Relaxed structures from a DFT study of the reaction OH* + aniline → NHPh* + H2O (surface group's replacement) on hydroxylated anatase TiO2(001), with 4.7 terminal OH per nm²

They can include metastable forms and reference structures, such as a clean host or a free molecule. Learned potentials proposed many of the starting structures, and made any amorphous part.

A slab (C6H19NO78Ti36), relaxed in r2SCAN+rVV10 with the first 63 atoms held:
140
Lattice="11.3252 0 0 0 11.3252 0 0 0 30" pbc="T T F"
H 8.209 0.358 6
H 1.219 0.565 6.51
H 5.074 3.08 6.616
O 7.602 0.597 6.709
H 11.316 2.146 6.725
O 0.296 0.587 6.818
O 3.492 0.589 6.821
H 3.692 1.567 6.768
H 7.426 2.144 6.76
O 11.254 3.138 6.787
O 4.137 3.077 6.883
O 7.269 3.125 6.881
O 0.017 5.879 7.621
O 3.733 5.895 7.627
O 7.56 5.909 7.598
O 11.28 9.149 7.622
O 3.805 9.166 7.598
O 7.571 9.197 7.658
Ti 11.31 4.165 8.206
Ti 3.755 10.856 8.22
Ti 7.536 10.867 8.233
Ti 3.772 4.221 8.28
Ti 7.527 4.213 8.252
Ti 11.322 10.812 8.269
Ti -0.001 7.499 8.414
Ti 3.772 7.538 8.405
Ti 7.549 7.511 8.417
O 5.666 11.151 8.643
O 1.909 3.917 8.657
O 9.411 4.004 8.693
O 9.453 11.131 8.65
O 5.644 4.198 8.778
O 5.663 7.532 8.775
O 9.434 7.519 8.785
O 1.884 7.566 8.78
O 1.871 10.9 8.752
O 3.765 3.738 10.233
O 7.541 3.722 10.218
O 11.323 3.737 10.187
O 7.551 11.246 10.197
O 11.315 11.25 10.237
O 3.781 11.277 10.204
O 3.774 7.502 10.328
O 7.546 7.479 10.333
O 11.324 7.494 10.337
Ti 1.874 3.714 10.639
Ti 9.431 3.734 10.633
Ti 5.655 11.305 10.639
Ti 9.438 11.298 10.65
Ti 5.659 3.75 10.664
Ti 1.887 7.501 10.727
Ti 5.658 7.518 10.728
Ti 9.437 7.509 10.728
Ti 1.89 11.271 10.658
O 1.876 1.839 11.058
O 5.665 1.846 11.059
O 9.434 1.844 11.06
O 1.883 5.615 11.093
O 5.657 5.631 11.125
O 9.435 5.617 11.103
O 1.894 9.389 11.119
O 5.66 9.404 11.093
O 9.427 9.398 11.096
O 5.642 11.284 12.599
O 9.44 11.299 12.636
O 1.881 3.724 12.671
O 5.664 3.728 12.692
O 9.423 3.73 12.679
O 1.873 7.508 12.683
O 5.666 7.518 12.7
O 9.425 7.513 12.687
O 1.886 11.293 12.653
Ti 1.876 9.41 13.041
Ti 5.651 9.409 13.029
Ti 9.435 9.418 13.029
Ti 1.883 1.85 13.112
Ti 5.651 1.824 13.074
Ti 9.437 1.865 13.101
Ti 1.874 5.598 13.096
Ti 5.665 5.585 13.121
Ti 9.43 5.6 13.12
O 3.765 9.423 13.432
O 7.543 9.443 13.421
O 11.316 9.428 13.435
O 7.549 1.826 13.504
O 3.776 1.856 13.523
O 3.778 5.649 13.535
O 11.316 5.612 13.522
O 11.319 1.843 13.551
O 7.536 5.631 13.579
O 5.67 1.369 14.956
O 1.883 5.89 15.03
O 1.877 9.392 14.993
O 5.655 9.443 14.979
O 9.428 9.387 14.979
O 1.908 1.642 15.063
O 9.402 1.678 15.077
O 5.635 5.722 15.136
O 9.446 5.847 15.077
Ti 7.542 9.406 15.334
Ti 3.764 9.409 15.35
Ti 11.312 9.422 15.36
Ti 0.001 1.445 15.534
Ti 3.793 1.385 15.496
Ti 7.54 1.379 15.46
Ti 0.008 6.081 15.504
Ti 3.777 6.058 15.493
Ti 7.551 6.04 15.559
O 3.796 7.737 16.101
O 7.501 7.748 16.1
O 11.316 7.755 16.109
O 7.591 11.037 16.145
O 11.309 11.068 16.12
O 3.738 11.027 16.165
O 7.147 2.553 16.823
O 4.115 2.484 16.858
O 0.02 2.471 16.961
H 6.192 2.556 17.036
H 0.084 3.469 16.995
H 3.879 3.455 16.953
O 0.139 5.032 16.981
O 3.463 4.956 16.956
H 7.54 4.098 17.06
O 7.65 5.088 17.069
H 2.531 4.943 17.227
H 10.856 5.261 17.792
H 8.323 7.758 18.428
H 8.962 10.152 18.361
H 8.987 5.546 18.709
C 9.318 8.068 18.724
C 9.683 9.408 18.682
N 9.946 5.724 18.997
C 10.967 9.8 19.046
H 11.251 10.843 18.993
C 10.249 7.11 19.112
C 0.204 7.499 19.499
C 0.556 8.84 19.47
H 10.181 5.188 19.822
H 0.931 6.747 19.788
H 1.557 9.136 19.763

A slab (C6H19NO78Ti36), relaxed in r2SCAN+rVV10 with the first 63 atoms held:
140
Lattice="11.3252 0 0 0 11.3252 0 0 0 30" pbc="T T F"
H 8.209 0.358 6
H 1.219 0.565 6.51
H 5.074 3.08 6.616
O 7.602 0.597 6.709
H 11.316 2.146 6.725
O 0.296 0.587 6.818
O 3.492 0.589 6.821
H 3.692 1.567 6.768
H 7.426 2.144 6.76
O 11.254 3.138 6.787
O 4.137 3.077 6.883
O 7.269 3.125 6.881
O 0.017 5.879 7.621
O 3.733 5.895 7.627
O 7.56 5.909 7.598
O 11.28 9.149 7.622
O 3.805 9.166 7.598
O 7.571 9.197 7.658
Ti 11.31 4.165 8.206
Ti 3.755 10.856 8.22
Ti 7.536 10.867 8.233
Ti 3.772 4.221 8.28
Ti 7.527 4.213 8.252
Ti 11.322 10.812 8.269
Ti -0.001 7.499 8.414
Ti 3.772 7.538 8.405
Ti 7.549 7.511 8.417
O 5.666 11.151 8.643
O 1.909 3.917 8.657
O 9.411 4.004 8.693
O 9.453 11.131 8.65
O 5.644 4.198 8.778
O 5.663 7.532 8.775
O 9.434 7.519 8.785
O 1.884 7.566 8.78
O 1.871 10.9 8.752
O 3.765 3.738 10.233
O 7.541 3.722 10.218
O 11.323 3.737 10.187
O 7.551 11.246 10.197
O 11.315 11.25 10.237
O 3.781 11.277 10.204
O 3.774 7.502 10.328
O 7.546 7.479 10.333
O 11.324 7.494 10.337
Ti 1.874 3.714 10.639
Ti 9.431 3.734 10.633
Ti 5.655 11.305 10.639
Ti 9.438 11.298 10.65
Ti 5.659 3.75 10.664
Ti 1.887 7.501 10.727
Ti 5.658 7.518 10.728
Ti 9.437 7.509 10.728
Ti 1.89 11.271 10.658
O 1.876 1.839 11.058
O 5.665 1.846 11.059
O 9.434 1.844 11.06
O 1.883 5.615 11.093
O 5.657 5.631 11.125
O 9.435 5.617 11.103
O 1.894 9.389 11.119
O 5.66 9.404 11.093
O 9.427 9.398 11.096
O 5.65 11.301 12.629
O 9.444 11.283 12.605
O 1.904 3.725 12.671
O 5.653 3.732 12.688
O 9.414 3.725 12.684
O 1.866 7.508 12.683
O 5.667 7.521 12.696
O 9.429 7.51 12.693
O 1.885 11.294 12.653
Ti 1.875 9.41 13.04
Ti 5.653 9.421 13.028
Ti 9.437 9.406 13.028
Ti 9.439 1.836 13.073
Ti 1.892 1.851 13.111
Ti 5.654 1.853 13.101
Ti 1.877 5.598 13.097
Ti 5.658 5.601 13.12
Ti 9.424 5.584 13.123
O 3.764 9.422 13.422
O 7.547 9.442 13.42
O 11.316 9.432 13.442
O 7.547 1.826 13.504
O 0.003 1.863 13.517
O 11.313 5.606 13.527
O 3.773 5.657 13.533
O 3.784 1.829 13.556
O 7.532 5.633 13.579
O 9.431 1.399 14.959
O 1.881 5.887 15.033
O 1.88 9.387 14.992
O 5.655 9.42 14.97
O 9.428 9.419 14.987
O 1.877 1.654 15.066
O 5.698 1.651 15.074
O 5.628 5.75 15.124
O 9.439 5.803 15.092
Ti 3.764 9.418 15.34
Ti 7.542 9.407 15.332
Ti 11.313 9.415 15.366
Ti 3.779 1.427 15.545
Ti 7.56 1.379 15.462
Ti 11.316 1.404 15.485
Ti 0.005 6.066 15.5
Ti 3.774 6.073 15.501
Ti 7.538 6.041 15.561
O 11.303 7.741 16.099
O 3.789 7.753 16.105
O 7.513 7.75 16.097
O 3.772 11.044 16.137
O 7.519 11.037 16.146
O 0.034 11.051 16.144
O 7.951 2.546 16.834
O 11.032 2.5 16.861
H 11.266 3.475 16.922
O 3.819 2.446 16.971
H 8.91 2.557 17.021
O 0.153 5.016 16.986
O 3.477 5.001 16.98
H 3.786 3.439 17.05
H 7.59 4.11 17.076
O 7.566 5.105 17.082
H 2.546 4.998 17.257
H 10.869 5.255 17.785
H 8.324 7.783 18.425
H 8.987 10.171 18.363
H 8.961 5.57 18.711
C 9.322 8.083 18.721
C 9.701 9.419 18.682
N 9.925 5.732 18.993
H 11.284 10.837 19.002
C 10.243 7.114 19.107
C 10.988 9.797 19.05
C 0.202 7.489 19.497
C 0.567 8.828 19.474
H 10.148 5.198 19.824
H 0.92 6.73 19.787
H 1.569 9.113 19.771

A slab (C6H19NO78Ti36), relaxed in r2SCAN+rVV10 with the first 63 atoms held:
140
Lattice="11.3252 0 0 0 11.3252 0 0 0 30" pbc="T T F"
H 8.209 0.358 6
H 1.219 0.565 6.51
H 5.074 3.08 6.616
O 7.602 0.597 6.709
H 11.316 2.146 6.725
O 0.296 0.587 6.818
O 3.492 0.589 6.821
H 3.692 1.567 6.768
H 7.426 2.144 6.76
O 11.254 3.138 6.787
O 4.137 3.077 6.883
O 7.269 3.125 6.881
O 0.017 5.879 7.621
O 3.733 5.895 7.627
O 7.56 5.909 7.598
O 11.28 9.149 7.622
O 3.805 9.166 7.598
O 7.571 9.197 7.658
Ti 11.31 4.165 8.206
Ti 3.755 10.856 8.22
Ti 7.536 10.867 8.233
Ti 3.772 4.221 8.28
Ti 7.527 4.213 8.252
Ti 11.322 10.812 8.269
Ti -0.001 7.499 8.414
Ti 3.772 7.538 8.405
Ti 7.549 7.511 8.417
O 5.666 11.151 8.643
O 1.909 3.917 8.657
O 9.411 4.004 8.693
O 9.453 11.131 8.65
O 5.644 4.198 8.778
O 5.663 7.532 8.775
O 9.434 7.519 8.785
O 1.884 7.566 8.78
O 1.871 10.9 8.752
O 3.765 3.738 10.233
O 7.541 3.722 10.218
O 11.323 3.737 10.187
O 7.551 11.246 10.197
O 11.315 11.25 10.237
O 3.781 11.277 10.204
O 3.774 7.502 10.328
O 7.546 7.479 10.333
O 11.324 7.494 10.337
Ti 1.874 3.714 10.639
Ti 9.431 3.734 10.633
Ti 5.655 11.305 10.639
Ti 9.438 11.298 10.65
Ti 5.659 3.75 10.664
Ti 1.887 7.501 10.727
Ti 5.658 7.518 10.728
Ti 9.437 7.509 10.728
Ti 1.89 11.271 10.658
O 1.876 1.839 11.058
O 5.665 1.846 11.059
O 9.434 1.844 11.06
O 1.883 5.615 11.093
O 5.657 5.631 11.125
O 9.435 5.617 11.103
O 1.894 9.389 11.119
O 5.66 9.404 11.093
O 9.427 9.398 11.096
O 5.645 11.291 12.616
O 9.427 11.291 12.636
O 1.857 3.721 12.667
O 5.665 3.723 12.687
O 9.443 3.724 12.675
O 1.892 7.512 12.678
O 5.656 7.52 12.701
O 9.421 7.508 12.689
O 1.893 11.293 12.657
Ti 1.889 9.412 13.044
Ti 5.653 9.411 13.033
Ti 9.422 9.412 13.033
Ti 5.65 1.836 13.087
Ti 1.882 1.86 13.1
Ti 9.431 1.863 13.088
Ti 1.877 5.607 13.095
Ti 5.666 5.588 13.119
Ti 9.437 5.597 13.122
O 3.772 9.419 13.448
O 7.536 9.409 13.436
O 11.319 9.39 13.423
O 3.759 1.849 13.53
O 7.554 1.816 13.494
O 11.315 1.782 13.529
O 3.776 5.615 13.513
O 11.32 5.623 13.532
O 7.543 5.615 13.561
O 5.673 1.545 15.002
O 1.893 5.941 15.003
O 1.877 9.422 14.996
O 9.429 9.412 14.978
O 5.657 9.472 14.995
O 9.423 1.742 15.081
O 1.864 1.771 15.092
O 5.633 5.742 15.108
O 9.452 5.797 15.076
Ti 11.315 9.401 15.332
Ti 3.775 9.445 15.368
Ti 7.534 9.399 15.356
Ti 0.007 1.443 15.502
Ti 7.556 1.419 15.466
Ti 3.782 1.474 15.519
Ti 7.559 6.019 15.541
Ti 0.008 6.07 15.518
Ti 3.772 6.071 15.471
O 3.777 7.748 16.052
O 7.552 7.729 16.073
O 11.307 7.777 16.126
O 3.702 11.111 16.094
O 7.617 11.084 16.073
O 11.295 11.096 16.078
O 0.231 5.038 16.941
O 3.995 2.502 16.951
O 7.316 2.487 16.963
O 11.247 2.491 17.033
H 3.843 3.484 17.037
H 0.113 4.049 17.028
O 3.453 5.036 16.986
O 7.582 5.07 17.038
H 7.548 4.077 17.095
H 2.513 5.022 17.236
H 6.427 2.388 17.341
H 10.549 2.298 17.67
H 4.745 6.581 18.319
H 6.447 6.589 18.293
N 5.597 7.062 18.555
C 5.583 8.424 18.658
H 3.434 8.575 18.712
H 7.727 8.629 18.685
C 6.782 9.157 18.739
C 4.367 9.127 18.755
C 4.36 10.497 18.971
C 6.754 10.527 18.956
H 7.691 11.067 19.03
H 3.412 11.016 19.051
C 5.549 11.212 19.072
H 5.53 0.954 19.254

A slab (C6H19NO78Ti36), relaxed in r2SCAN+rVV10 with the first 63 atoms held:
140
Lattice="11.3252 0 0 0 11.3252 0 0 0 30" pbc="T T F"
H 8.209 0.358 6
H 1.219 0.565 6.51
H 5.074 3.08 6.616
O 7.602 0.597 6.709
H 11.316 2.146 6.725
O 0.296 0.587 6.818
O 3.492 0.589 6.821
H 3.692 1.567 6.768
H 7.426 2.144 6.76
O 11.254 3.138 6.788
O 4.137 3.077 6.883
O 7.269 3.125 6.881
O 0.017 5.879 7.621
O 3.733 5.895 7.627
O 7.56 5.909 7.598
O 11.28 9.149 7.622
O 3.805 9.166 7.598
O 7.571 9.197 7.658
Ti 11.31 4.165 8.206
Ti 3.755 10.856 8.22
Ti 7.536 10.867 8.233
Ti 3.772 4.221 8.28
Ti 7.527 4.213 8.252
Ti 11.322 10.812 8.269
Ti -0.001 7.499 8.414
Ti 3.772 7.538 8.405
Ti 7.549 7.511 8.417
O 9.453 11.131 8.65
O 5.666 11.151 8.643
O 1.91 3.917 8.657
O 9.411 4.004 8.693
O 5.644 4.198 8.778
O 5.663 7.532 8.775
O 9.434 7.519 8.785
O 1.884 7.566 8.78
O 1.871 10.9 8.752
O 3.765 3.738 10.233
O 7.541 3.722 10.218
O 11.323 3.737 10.187
O 7.551 11.246 10.197
O 11.315 11.25 10.237
O 3.781 11.277 10.204
O 3.774 7.502 10.328
O 7.546 7.479 10.333
O 11.324 7.494 10.337
Ti 1.874 3.714 10.639
Ti 9.431 3.734 10.633
Ti 5.655 11.305 10.639
Ti 9.438 11.298 10.65
Ti 5.659 3.75 10.664
Ti 1.887 7.501 10.727
Ti 5.658 7.518 10.728
Ti 9.437 7.51 10.728
Ti 1.89 11.271 10.658
O 1.876 1.839 11.058
O 5.665 1.846 11.06
O 9.434 1.844 11.06
O 1.883 5.615 11.093
O 5.657 5.632 11.125
O 9.435 5.617 11.103
O 1.894 9.389 11.119
O 5.66 9.404 11.093
O 9.427 9.398 11.096
O 5.636 11.284 12.612
O 9.454 11.294 12.64
O 1.913 3.722 12.656
O 5.661 3.721 12.694
O 9.374 3.723 12.659
O 1.872 7.51 12.674
O 5.659 7.523 12.698
O 9.451 7.504 12.698
O 1.872 11.296 12.665
Ti 5.666 9.411 13.034
Ti 9.478 9.411 13.048
Ti 5.638 1.83 13.08
Ti 1.885 1.867 13.091
Ti 9.406 1.865 13.076
Ti 1.886 5.611 13.085
Ti 5.667 5.592 13.118
Ti 9.423 5.589 13.117
Ti 1.853 9.413 13.052
O 3.767 9.41 13.44
O 7.561 9.411 13.43
O 3.754 1.809 13.533
O 7.529 1.771 13.481
O 11.307 1.868 13.492
O 11.319 5.539 13.502
O 3.785 5.64 13.518
O 0.008 9.394 13.465
O 7.531 5.649 13.56
O 5.657 1.524 15.006
O 1.898 5.966 14.979
O 1.879 9.383 15.021
O 9.454 9.424 15
O 5.669 9.472 14.992
O 1.871 1.845 15.1
O 9.382 1.826 15.061
O 5.63 5.748 15.122
O 9.438 5.684 15.073
Ti 3.788 9.427 15.338
Ti 7.578 9.398 15.333
Ti 11.315 1.571 15.445
Ti 3.771 1.444 15.525
Ti 7.539 1.407 15.459
Ti 0.003 5.959 15.471
Ti 3.772 6.084 15.476
Ti 0.021 9.396 15.462
Ti 7.552 6.02 15.556
O 11.267 11.224 15.867
O 11.214 7.643 15.98
O 7.548 7.74 16.081
O 3.799 7.77 16.112
O 3.689 11.073 16.14
O 7.598 11.073 16.094
O 7.281 2.493 16.943
O 3.401 4.975 16.907
O 4.014 2.474 16.953
H 3.834 3.456 17.009
O 0.333 5.013 16.961
O 7.586 5.072 17.046
O 11.12 2.514 17.061
H 0.153 4.038 17.087
H 7.547 4.081 17.086
H 2.446 4.951 17.113
H 6.363 2.46 17.262
H 10.235 2.486 17.445
N 0.592 9.473 17.678
H 1.257 10.221 17.838
H 1.004 8.575 17.904
H 10.03 7.654 18.186
C 10.675 9.7 18.354
C 9.768 8.654 18.508
H 11.053 0.47 18.638
C 10.338 10.989 18.762
C 8.516 8.91 19.055
H 7.813 8.093 19.159
C 9.086 11.232 19.305
C 8.168 10.196 19.446
H 8.824 0.911 19.616
H 7.187 10.393 19.861

A slab (H12O78Ti36), relaxed in r2SCAN+rVV10 with the first 63 atoms held:
126
Lattice="11.3252 0 0 0 11.3252 0 0 0 30" pbc="T T F"
H 8.209 0.358 6
H 1.219 0.565 6.51
H 5.074 3.08 6.616
O 7.602 0.597 6.709
H 11.316 2.146 6.725
O 0.296 0.587 6.818
O 3.492 0.589 6.821
H 3.692 1.567 6.768
H 7.426 2.144 6.76
O 11.254 3.138 6.788
O 4.137 3.077 6.883
O 7.269 3.125 6.881
O 0.017 5.879 7.621
O 3.733 5.895 7.627
O 7.56 5.909 7.598
O 11.28 9.149 7.622
O 3.805 9.166 7.598
O 7.571 9.197 7.658
Ti 11.31 4.165 8.206
Ti 3.755 10.856 8.22
Ti 7.536 10.867 8.233
Ti 3.772 4.221 8.28
Ti 7.527 4.213 8.252
Ti 11.322 10.812 8.269
Ti -0.001 7.499 8.414
Ti 3.772 7.538 8.405
Ti 7.549 7.511 8.417
O 9.453 11.131 8.65
O 5.666 11.151 8.643
O 1.91 3.917 8.657
O 9.411 4.004 8.693
O 5.644 4.198 8.778
O 5.663 7.532 8.775
O 9.434 7.519 8.785
O 1.884 7.566 8.78
O 1.871 10.9 8.752
O 3.765 3.738 10.233
O 7.541 3.722 10.218
O 11.323 3.737 10.187
O 7.551 11.246 10.197
O 11.315 11.25 10.237
O 3.781 11.277 10.204
O 3.774 7.502 10.328
O 7.546 7.479 10.333
O 11.324 7.494 10.337
Ti 1.874 3.714 10.639
Ti 9.431 3.734 10.633
Ti 5.655 11.305 10.639
Ti 9.438 11.298 10.65
Ti 5.659 3.75 10.664
Ti 1.887 7.501 10.727
Ti 5.658 7.518 10.728
Ti 9.437 7.51 10.728
Ti 1.89 11.271 10.658
O 1.876 1.839 11.058
O 5.665 1.846 11.06
O 9.434 1.844 11.06
O 1.883 5.615 11.093
O 5.657 5.632 11.125
O 9.435 5.617 11.103
O 1.894 9.389 11.119
O 5.66 9.404 11.093
O 9.427 9.398 11.096
O 5.645 11.287 12.606
O 9.439 11.295 12.636
O 1.87 3.721 12.672
O 5.666 3.722 12.694
O 9.433 3.723 12.68
O 1.887 7.512 12.671
O 5.659 7.517 12.699
O 9.429 7.508 12.687
O 1.885 11.294 12.657
Ti 1.885 9.413 13.039
Ti 5.655 9.409 13.031
Ti 9.428 9.413 13.028
Ti 5.653 1.829 13.082
Ti 1.886 1.861 13.107
Ti 9.431 1.863 13.096
Ti 1.881 5.612 13.096
Ti 5.668 5.589 13.126
Ti 9.433 5.601 13.127
O 3.769 9.41 13.436
O 7.543 9.409 13.422
O 11.321 9.38 13.425
O 3.762 1.842 13.535
O 7.552 1.811 13.507
O 3.777 5.613 13.531
O 11.323 5.596 13.541
O 11.316 1.805 13.55
O 7.542 5.615 13.576
O 5.668 1.437 14.977
O 1.895 6.042 14.99
O 1.878 9.429 14.993
O 9.432 9.431 14.973
O 5.659 9.478 14.98
O 1.88 1.721 15.097
O 9.414 1.704 15.092
O 5.632 5.795 15.114
O 9.454 5.875 15.067
Ti 7.543 9.405 15.346
Ti 11.316 9.404 15.339
Ti 3.771 9.435 15.356
Ti 0.004 1.436 15.517
Ti 3.789 1.423 15.52
Ti 7.542 1.385 15.477
Ti 0.01 6.095 15.508
Ti 3.771 6.104 15.482
Ti 7.557 6.058 15.558
O 3.806 7.783 16.118
O 7.529 7.778 16.127
O 11.303 7.797 16.145
O 7.592 11.053 16.143
O 11.299 11.097 16.099
O 3.731 11.065 16.162
O 4.086 2.499 16.902
O 7.193 2.507 16.894
O 0.245 5.028 16.9
O 3.418 4.975 16.899
O 11.28 2.487 17.042
H 3.864 3.473 16.973
H 0.097 4.046 17.016
H 7.541 4.058 17.041
O 7.618 5.049 16.99
H 6.253 2.501 17.159
H 2.482 4.977 17.169
H 10.782 2.196 17.813

A slab (C6H17NO77Ti36), relaxed in r2SCAN+rVV10 with the first 63 atoms held:
137
Lattice="11.3252 0 0 0 11.3252 0 0 0 30" pbc="T T F"
H 8.209 0.358 6
H 1.219 0.565 6.51
H 5.074 3.08 6.616
O 7.602 0.597 6.709
H 11.316 2.146 6.725
O 0.296 0.587 6.818
O 3.492 0.589 6.821
H 3.692 1.567 6.768
H 7.426 2.144 6.76
O 11.254 3.138 6.787
O 4.137 3.077 6.883
O 7.269 3.125 6.881
O 0.017 5.879 7.621
O 3.733 5.895 7.627
O 7.56 5.909 7.598
O 11.28 9.149 7.622
O 3.805 9.166 7.598
O 7.571 9.197 7.658
Ti 11.31 4.165 8.206
Ti 3.755 10.856 8.22
Ti 7.536 10.867 8.233
Ti 3.772 4.221 8.28
Ti 7.527 4.213 8.252
Ti 11.322 10.812 8.269
Ti -0.001 7.499 8.414
Ti 3.772 7.538 8.405
Ti 7.549 7.511 8.417
O 5.666 11.151 8.643
O 1.909 3.917 8.657
O 9.411 4.004 8.693
O 9.453 11.131 8.65
O 5.644 4.198 8.778
O 5.663 7.532 8.775
O 9.434 7.519 8.785
O 1.884 7.566 8.78
O 1.871 10.9 8.752
O 3.765 3.738 10.233
O 7.541 3.722 10.218
O 11.323 3.737 10.187
O 7.551 11.246 10.197
O 11.315 11.25 10.237
O 3.781 11.277 10.204
O 3.774 7.502 10.328
O 7.546 7.479 10.333
O 11.324 7.494 10.337
Ti 1.874 3.714 10.639
Ti 9.431 3.734 10.633
Ti 5.655 11.305 10.639
Ti 9.438 11.298 10.65
Ti 5.659 3.75 10.664
Ti 1.887 7.501 10.727
Ti 5.658 7.518 10.728
Ti 9.437 7.509 10.728
Ti 1.89 11.271 10.658
O 1.876 1.839 11.058
O 5.665 1.846 11.059
O 9.434 1.844 11.06
O 1.883 5.615 11.093
O 5.657 5.631 11.125
O 9.435 5.617 11.103
O 1.894 9.389 11.119
O 5.66 9.404 11.093
O 9.427 9.398 11.096
O 5.657 11.301 12.628
O 9.444 11.28 12.601
O 1.886 3.731 12.673
O 5.659 3.731 12.69
O 9.428 3.726 12.683
O 1.87 7.51 12.671
O 5.665 7.522 12.697
O 9.434 7.503 12.7
O 1.892 11.294 12.658
Ti 1.885 9.416 13.04
Ti 5.665 9.42 13.031
Ti 9.439 9.403 13.031
Ti 5.666 1.847 13.11
Ti 9.444 1.827 13.072
Ti 1.897 1.863 13.105
Ti 1.875 5.614 13.098
Ti 5.659 5.595 13.113
Ti 9.425 5.575 13.126
O 3.774 9.426 13.427
O 11.324 9.414 13.434
O 7.553 9.45 13.425
O 0.008 1.84 13.506
O 7.558 1.85 13.514
O 3.77 5.641 13.521
O 3.774 1.84 13.553
O 7.537 5.647 13.557
O 11.301 5.606 13.567
O 9.458 1.359 14.947
O 5.69 1.612 15.049
O 1.892 6.017 15.001
O 1.888 9.353 14.99
O 5.666 9.428 14.975
O 9.437 9.437 14.981
O 1.863 1.694 15.085
O 5.633 5.758 15.111
O 9.411 5.731 15.154
Ti 3.776 9.427 15.344
Ti 7.552 9.435 15.347
Ti 11.324 9.385 15.357
Ti 3.787 1.438 15.538
Ti 7.58 1.393 15.479
Ti 11.322 1.374 15.465
Ti 0.008 6.05 15.534
Ti 3.761 6.107 15.481
Ti 7.539 6.07 15.535
O 3.824 7.771 16.121
O 7.567 7.754 16.09
O 0.055 11.031 16.134
O 3.754 11.057 16.13
O 11.265 7.746 16.15
O 7.532 11.04 16.172
O 7.895 2.544 16.791
O 10.926 2.536 16.834
H 7.692 3.527 16.896
O 0.322 5.002 16.935
O 3.462 5.013 16.939
O 3.849 2.471 16.956
H 3.748 3.46 17.015
H 0.091 4.031 16.992
H 9.979 2.557 17.072
H 2.536 5.036 17.243
N 7.224 5.078 17.195
H 6.261 4.761 17.286
H 9.396 6.545 17.771
C 7.802 5.27 18.465
C 8.955 6.043 18.623
H 6.345 4.044 19.464
C 7.235 4.653 19.585
C 9.531 6.186 19.876
H 10.427 6.786 19.979
C 7.815 4.807 20.835
C 8.968 5.57 20.987
H 7.365 4.323 21.693
H 9.423 5.682 21.963

A slab (C6H17NO77Ti36), relaxed in r2SCAN+rVV10 with the first 63 atoms held:
137
Lattice="11.3252 0 0 0 11.3252 0 0 0 30" pbc="T T F"
H 8.209 0.358 6
H 1.219 0.565 6.51
H 5.074 3.08 6.616
O 7.602 0.597 6.709
H 11.316 2.146 6.725
O 0.296 0.587 6.818
O 3.492 0.589 6.821
H 3.692 1.567 6.768
H 7.426 2.144 6.76
O 11.254 3.138 6.787
O 4.137 3.077 6.883
O 7.269 3.125 6.881
O 0.017 5.879 7.621
O 3.733 5.895 7.627
O 7.56 5.909 7.598
O 11.28 9.149 7.622
O 3.805 9.166 7.598
O 7.571 9.197 7.658
Ti 11.31 4.165 8.206
Ti 3.755 10.856 8.22
Ti 7.536 10.867 8.233
Ti 3.772 4.221 8.28
Ti 7.527 4.213 8.252
Ti 11.322 10.812 8.269
Ti -0.001 7.499 8.414
Ti 3.772 7.538 8.405
Ti 7.549 7.511 8.417
O 5.666 11.151 8.643
O 1.909 3.917 8.657
O 9.411 4.004 8.693
O 9.453 11.131 8.65
O 5.644 4.198 8.778
O 5.663 7.532 8.775
O 9.434 7.519 8.785
O 1.884 7.566 8.78
O 1.871 10.9 8.752
O 3.765 3.738 10.233
O 7.541 3.722 10.218
O 11.323 3.737 10.187
O 7.551 11.246 10.197
O 11.315 11.25 10.237
O 3.781 11.277 10.204
O 3.774 7.502 10.328
O 7.546 7.479 10.333
O 11.324 7.494 10.337
Ti 1.874 3.714 10.639
Ti 9.431 3.734 10.633
Ti 5.655 11.305 10.639
Ti 9.438 11.298 10.65
Ti 5.659 3.75 10.664
Ti 1.887 7.501 10.727
Ti 5.658 7.518 10.728
Ti 9.437 7.509 10.728
Ti 1.89 11.271 10.658
O 1.876 1.839 11.058
O 5.665 1.846 11.059
O 9.434 1.844 11.06
O 1.883 5.615 11.093
O 5.657 5.631 11.125
O 9.435 5.617 11.103
O 1.894 9.389 11.119
O 5.66 9.404 11.093
O 9.427 9.398 11.096
O 5.647 11.296 12.619
O 9.449 11.285 12.62
O 1.884 3.728 12.673
O 5.66 3.73 12.692
O 9.425 3.726 12.681
O 1.884 7.51 12.668
O 5.663 7.521 12.697
O 9.426 7.504 12.693
O 1.88 11.293 12.661
Ti 1.883 9.417 13.04
Ti 5.653 9.419 13.03
Ti 9.438 9.406 13.03
Ti 5.657 1.84 13.101
Ti 9.439 1.841 13.086
Ti 1.881 1.865 13.112
Ti 1.881 5.615 13.095
Ti 5.656 5.594 13.115
Ti 9.436 5.583 13.119
O 3.77 9.426 13.431
O 11.321 9.387 13.435
O 7.548 9.451 13.424
O 0.002 1.833 13.525
O 3.761 1.838 13.549
O 7.549 1.837 13.514
O 3.78 5.63 13.528
O 11.315 5.602 13.545
O 7.538 5.642 13.568
O 5.673 1.539 15.019
O 9.443 1.504 14.995
O 1.899 6.031 14.993
O 1.884 9.352 14.992
O 5.661 9.432 14.978
O 9.431 9.389 14.983
O 1.861 1.703 15.107
O 5.639 5.775 15.122
O 9.428 5.765 15.104
Ti 7.547 9.417 15.336
Ti 3.769 9.422 15.354
Ti 11.322 9.353 15.358
Ti 3.785 1.425 15.525
Ti 7.551 1.386 15.486
Ti 11.32 1.366 15.502
Ti 0.012 6.039 15.52
Ti 3.767 6.102 15.488
Ti 7.551 6.051 15.528
O 7.521 7.724 16.09
O 3.827 7.77 16.134
O 0.027 11.021 16.117
O 3.737 11.048 16.145
O 11.283 7.737 16.168
O 7.561 11.021 16.154
O 0.284 4.91 16.847
O 3.918 2.483 16.922
O 7.667 2.484 16.864
H 0.016 3.915 16.947
O 3.431 4.999 16.928
H 3.831 3.475 16.985
H 7.553 3.466 17.009
N 10.833 2.449 17.079
H 9.824 2.608 17.052
O 7.528 5.025 17.073
H 2.489 4.97 17.177
H 7.136 5.375 17.879
H 1.985 2.176 17.995
C 11.2 1.945 18.347
C 1.223 1.844 18.69
H 9.174 1.603 18.982
C 10.222 1.529 19.257
C 1.588 1.321 19.923
H 2.639 1.247 20.175
C 10.598 1.018 20.489
C 0.619 0.906 20.828
H 9.834 0.696 21.187
H 0.906 0.501 21.79
